Relaxed structures: amorphous Zn63In24Ga13 oxide

A learned potential made each cell by melting and quenching, and DFT then relaxed it at 0 K.

A cell of the glass, with its volume free (Ga6In10O52Zn28), relaxed in r2SCAN+rVV10:
96
Lattice="10.6544 0 0 0 10.6544 0 0 0 10.6544" pbc="T T T"
O 4.082 4.662 0.24
O 1.55 2.286 0.333
Zn 10.643 6.286 0.317
O 10.016 4.471 0.366
O 3.66 0.841 0.718
Zn 7.427 1.348 0.734
O 4.533 8.618 0.744
In 4.657 2.726 0.937
In 7.946 4.423 0.949
O 1.78 6.929 0.969
Zn 2.581 5.257 1.157
O 0.087 9.321 1.157
Ga 8.963 9.563 1.168
Zn 5.977 7.516 1.506
O 6.57 2.785 1.692
Ga 3.914 10.003 1.777
Ga 1.798 2.392 2.116
O 6.895 5.874 2.11
O 7.641 8.609 2.059
O 8.449 0.452 2.189
O 10.038 6.685 2.283
O 1.68 4.248 2.572
In 0.954 8.231 2.702
O 8.764 3.793 2.799
O 3.568 2.632 2.867
Zn 8.347 7.057 3.012
O 5.223 10.608 2.986
O 2.673 9.477 3.055
In 10.456 4.846 3.175
Zn 7.057 10.061 3.201
O 0.815 1.508 3.284
O 4.981 7.616 3.391
Zn 7.342 2.803 3.535
Zn 9.795 0.685 3.672
Zn 6.112 6.034 3.921
O 1.565 6.644 3.987
Zn 4.522 1.456 4.072
Zn 3.045 4.114 4.146
Zn 3.421 6.792 4.182
O 0.071 9.633 4.289
Zn 1.779 0.185 4.358
O 4.659 5.086 4.697
O 7.634 6.937 4.776
In 4.668 9.187 4.759
O 8.611 1.738 4.89
O 5.958 2.451 4.87
O 6.703 9.868 5.146
O 3.62 0.236 5.322
O 10.047 4.613 5.263
Zn 0.938 5.994 5.746
Zn 6.983 1.016 5.833
O 2.3 4.644 5.905
O 1.288 1.455 6.036
Ga 9.095 3.163 5.968
O 3.728 7.694 5.996
Zn 5.678 3.987 6.065
Zn 0.069 8.926 6.091
In 8.564 6.035 6.404
Zn 7.656 8.779 6.372
O 10.314 7.122 6.466
O 7.61 4.143 6.643
Zn 1.315 3.226 6.858
Zn 3.598 5.926 6.903
Zn 2.639 0.404 7.004
O 9.089 10.119 7.082
Zn 10.596 0.769 7.224
O 1.484 9.406 7.371
O 9.943 2.68 7.509
O 7.479 7.366 7.579
O 6.697 1.459 7.669
O 4.762 4.584 7.688
Zn 3.31 8.633 7.748
O 4.883 9.787 8.14
O 3.27 1.343 8.551
Zn 7.113 3.212 8.658
O 1.623 3.811 8.655
In 8.213 0.405 8.789
Ga 5.161 0.903 8.804
O 3.688 6.947 8.796
Zn 3.486 3.446 8.851
O 0.381 0.716 9.194
Zn 8.266 7.476 9.349
In 5.386 5.764 9.427
O 10.163 7.246 9.435
In 0.299 9.17 9.48
O 5.247 2.648 9.566
In 10.593 2.944 9.672
O 7.226 4.815 9.687
Zn 5.656 9.039 9.759
O 8.515 2.174 9.926
Ga 2.211 0.753 10.044
O 2.279 9.535 9.991
O 8.784 9.47 9.971
O 6.427 0.193 10.125
O 6.511 7.387 10.192
Zn 3.013 7.798 10.44

A cell of the glass, with its volume free (Ga6In10O52Zn28), relaxed in r2SCAN+rVV10:
96
Lattice="10.6919 0 0 0 10.6919 0 0 0 10.6919" pbc="T T T"
O 8.26 7.858 0.059
Zn 10.074 10.507 0.237
In 2.416 8.193 0.317
O 3.727 4.41 0.373
O 4.341 7.578 0.401
Zn 10.301 2.923 0.567
O 1.104 4.231 0.669
O 5.736 2.298 0.917
Zn 6.802 0.571 1.166
Zn 4.899 5.866 1.171
O 0.493 7.38 1.194
Zn 5.316 8.987 1.337
O 2.73 1.736 1.551
Zn 7.671 3.268 1.576
In 10.546 5.486 1.912
Zn 8.338 7.951 1.975
O 2.066 9.403 2.004
Ga 4.472 1.626 2.117
In 2.652 3.9 2.133
O 9.495 3.78 2.23
O 9.69 9.656 2.224
O 6.523 8.124 2.538
Ga 0.496 8.642 2.614
O 4.964 10.615 2.578
O 7.719 1.375 2.678
O 4.011 5.586 2.857
O 6.706 4.226 2.952
O 9.268 6.701 3.266
O 1.372 5.177 3.362
Zn 3.359 9.836 3.359
Zn 8.919 0.161 3.511
O 4.079 2.82 3.514
Zn 8.034 5.29 3.915
Zn 5.132 4.549 4.023
Zn 7.138 2.56 4.071
Zn 2.783 6.562 4.058
Ga 5.81 7.797 4.167
O 0.829 8.116 4.344
O 3.953 8.111 4.261
O 6.802 6.468 4.973
O 2.987 0.057 5.073
Zn 4.217 1.681 5.101
O 0.499 2.479 5.24
O 8.307 3.753 5.175
In 0.793 4.458 5.238
Zn 9.869 7.269 5.165
O 8.778 0.392 5.39
O 6.115 1.818 5.561
Zn 1.476 9.397 5.583
O 2.625 5.445 5.733
O 6.059 8.936 5.653
Zn 9.394 2.196 5.842
O 5.251 4.391 5.91
Zn 4.102 9.236 6.15
In 6.816 0.041 6.295
Zn 1.693 1.42 6.274
O 10.553 5.874 6.405
O 8.991 8.277 6.549
O 3.265 2.508 6.645
Ga 3.687 4.328 6.824
In 6.987 3.824 6.867
In 7.155 7.383 6.872
O 0.728 10.589 6.935
O 2.519 8.395 6.975
Zn 9.587 9.971 7.315
O 4.848 10.601 7.428
In 1.91 6.419 7.545
O 8.894 2.916 7.649
Zn 4.397 1.63 8.045
O 1.371 4.36 8.039
Zn 10.122 4.469 8.029
O 7.179 5.588 7.971
O 7.856 10.591 8.073
O 3.805 5.414 8.328
Zn 1.514 9.469 8.43
O 5.993 8.089 8.534
O 6.019 2.726 8.637
Zn 5.402 6.3 9.028
Zn 4.71 9.568 9.081
In 7.952 1.731 9.16
O 1.495 7.413 9.318
O 10.368 9.451 9.259
O 3.41 2.296 9.557
O 9.731 5.52 9.61
Zn 2.275 4.189 9.718
Zn 7.418 9.299 9.708
Zn 7.906 5.11 9.846
O 2.792 10.066 9.843
In 10.112 7.484 9.867
Ga 5.087 3.399 10.234
Ga 2.33 1.111 10.55
O 8.448 3.232 10.485
O 6.104 5.093 10.493
O 0.497 1.335 10.561
O 5.799 10.124 10.569
O 8.279 0.315 10.659

A cell of the glass, with its volume free (Ga5In11O52Zn28), relaxed in r2SCAN+rVV10:
96
Lattice="10.6397 0 0 0 10.6397 0 0 0 10.6397" pbc="T T T"
O 0.699 8.729 0.119
In 1.148 0.179 0.31
O 3.567 4.354 0.509
O 10.181 3.995 0.574
O 6.561 7.501 0.567
O 2.061 2.083 0.813
In 8.335 8.465 1.024
Zn 4.06 2.439 1.099
Ga 8.357 1.306 1.442
O 3.21 7.435 1.437
O 10.223 1.168 1.657
Zn 0.614 2.876 1.827
Zn 6.898 4.411 1.809
Zn 2.86 5.47 1.894
O 0.919 5.901 1.865
O 7.742 10.311 1.946
In 5.247 7.247 2.113
In 1.034 7.971 2.244
O 7.342 2.578 2.323
Zn 9.769 5.098 2.265
O 1.706 9.981 2.321
O 5.297 5.158 2.574
O 9.566 7.959 2.572
O 4.446 1.596 2.736
O 8.08 5.53 3.006
Zn 3.302 0.088 3.106
Zn 0.494 0.471 3.355
O 6.734 8.161 3.402
O 0.073 3.752 3.504
O 2.919 4.714 3.766
Zn 8.021 10.139 3.841
Zn 3.074 2.789 3.923
Ga 8.409 7.286 3.889
In 6.206 1.965 3.988
O 4.425 7.167 4.149
O 2.047 1.283 4.33
Zn 1.129 5.228 4.346
Ga 4.687 5.241 4.341
O 1.1 7.334 4.344
O 9.602 0.601 4.434
Zn 9.706 2.56 4.644
Ga 5.521 8.83 4.708
O 3.773 9.611 4.666
O 6.347 0.068 4.887
O 4.711 3.137 4.967
Zn 7.605 4.833 5.043
O 7.79 2.944 5.118
Zn 2.805 7.832 5.072
O 8.681 8.79 5.091
O 8.799 6.265 5.476
Zn 2.869 0.205 5.844
O 5.839 5.349 5.797
Zn 0.007 7.071 6.011
In 9.906 10.059 6.222
O 0.913 5.364 6.298
O 6.114 8.45 6.399
O 10.226 2.466 6.542
Zn 8.006 7.682 6.744
O 1.219 10.385 6.745
O 3.143 7.233 6.831
Zn 6.529 10.434 6.935
Zn 8.218 2.391 7.022
In 4.742 3.164 7.038
O 8.374 0.364 7.272
Zn 10.444 4.265 7.317
In 5.092 6.743 7.279
O 3.45 1.36 7.388
O 9.914 8.181 7.393
In 1.169 1.593 7.671
O 6.423 2.298 7.748
Zn 2.307 5.662 7.689
O 4.119 4.794 8.1
O 7.034 6.848 8.239
O 8.9 4.003 8.42
O 1.39 3.518 8.453
O 5.662 10.096 8.644
Ga 4.193 0.474 8.98
Zn 8.721 0.235 9.167
O 1.517 6.458 9.283
Zn 10.145 8.091 9.292
O 10.625 1.05 9.354
O 4.562 7.213 9.389
In 7.963 5.541 9.501
Zn 6.297 8.421 9.455
Zn 6.431 2.563 9.685
O 8.379 9.122 9.714
Zn 9.734 2.798 9.785
O 2.872 10.136 9.813
O 4.569 2.019 9.934
Zn 2.417 3.423 9.968
Zn 4.767 5.341 9.969
In 2.73 8.024 10.003
O 8.075 1.725 10.289
O 6.498 4.432 10.476
O 9.356 6.655 10.48
Zn 0.422 5.627 10.563

A cell of the glass, with its volume free (Ga6In10O52Zn28), relaxed in r2SCAN+rVV10:
96
Lattice="10.6756 0 0 0 10.6756 0 0 0 10.6756" pbc="T T T"
O 8.555 0.967 0.045
Zn 8.096 4.052 0.345
Zn 3.641 9.083 0.306
O 10.234 7.21 0.401
Zn 10.397 0.496 0.466
Zn 1.953 2.819 0.692
O 3.871 2.251 0.807
O 7.32 5.711 1.01
O 1.396 4.613 1.105
O 6.193 10.666 1.116
Ga 5.253 3.49 1.322
Ga 0.98 8.035 1.261
O 5.023 7.961 1.286
Zn 3.067 5.664 1.363
O 0.754 1.633 1.622
Zn 8.817 6.681 1.611
Zn 7.836 1.394 1.786
O 3.18 10.036 1.909
O 8.808 3.236 1.984
O 0.154 9.558 1.961
Ga 6.32 9.058 2.05
O 7.984 8.377 2.228
In 4.712 0.847 2.385
Zn 10.59 3.842 2.389
O 4.292 4.602 2.51
O 2.103 7.111 2.46
O 6.221 2.448 2.58
Zn 1.621 0.28 2.663
O 9.914 5.809 2.97
Ga 9.325 9.351 3.067
O 8.666 0.357 3.303
In 3.535 8.484 3.371
O 5.367 9.709 3.53
Zn 7.776 3.553 3.588
O 3.257 1.511 3.692
Zn 0.989 6.108 3.818
O 1.128 4.126 3.95
Zn 5.288 5.577 4.019
In 3.099 3.51 4.226
O 1.982 9.734 4.307
Zn 8.772 6.387 4.416
O 7.133 5.175 4.48
O 9.653 8.227 4.506
O 4.373 7.159 4.651
O 9.047 2.795 4.982
Ga 8.651 0.998 5.086
Zn 5.992 9.721 5.342
O 6.86 0.84 5.439
O 4.421 4.473 5.423
Zn 0.17 3.2 5.492
In 2.775 0.573 5.576
O 1.537 6.797 5.598
In 0.715 8.826 5.696
O 2.002 2.418 5.898
O 9.733 10.47 6.017
O 9.058 5.822 6.236
Zn 3.578 6.262 6.237
O 6.915 8.33 6.231
Zn 8.696 8.738 6.413
O 4.498 10.525 6.461
In 7.344 4.854 6.622
In 5.821 1.442 7.1
In 0.204 6.066 7.102
O 1.704 10.163 7.13
O 0.535 4.036 7.241
O 10.266 8.131 7.386
Zn 2.526 3.399 7.508
O 6.885 3.195 7.719
Zn 10.637 0.179 7.804
O 3.407 5.064 7.844
O 4.005 7.707 7.831
Zn 5.968 7.782 7.768
Zn 3.413 9.504 7.862
O 9.656 1.788 8.074
O 4.245 2.39 8.133
O 6.407 5.901 8.294
O 6.956 0.415 8.541
Ga 0.009 3.095 8.761
In 5.139 4.241 8.793
O 1.04 6.329 8.944
Zn 7.99 2.02 9.077
Zn 2.974 6.549 9.12
Zn 0.327 8.177 9.281
O 1.686 2.513 9.383
O 3.95 10.347 9.547
Zn 3.427 1.506 9.645
O 6.796 8.547 9.565
Zn 8.323 9.899 9.581
O 10.268 9.943 9.558
O 9.622 4.156 9.826
Zn 5.844 10.342 9.903
O 4.25 5.653 10.427
O 2.083 8.155 10.444
O 6.269 3.458 10.454
Zn 0.231 5.455 10.478
In 6.077 6.763 10.485
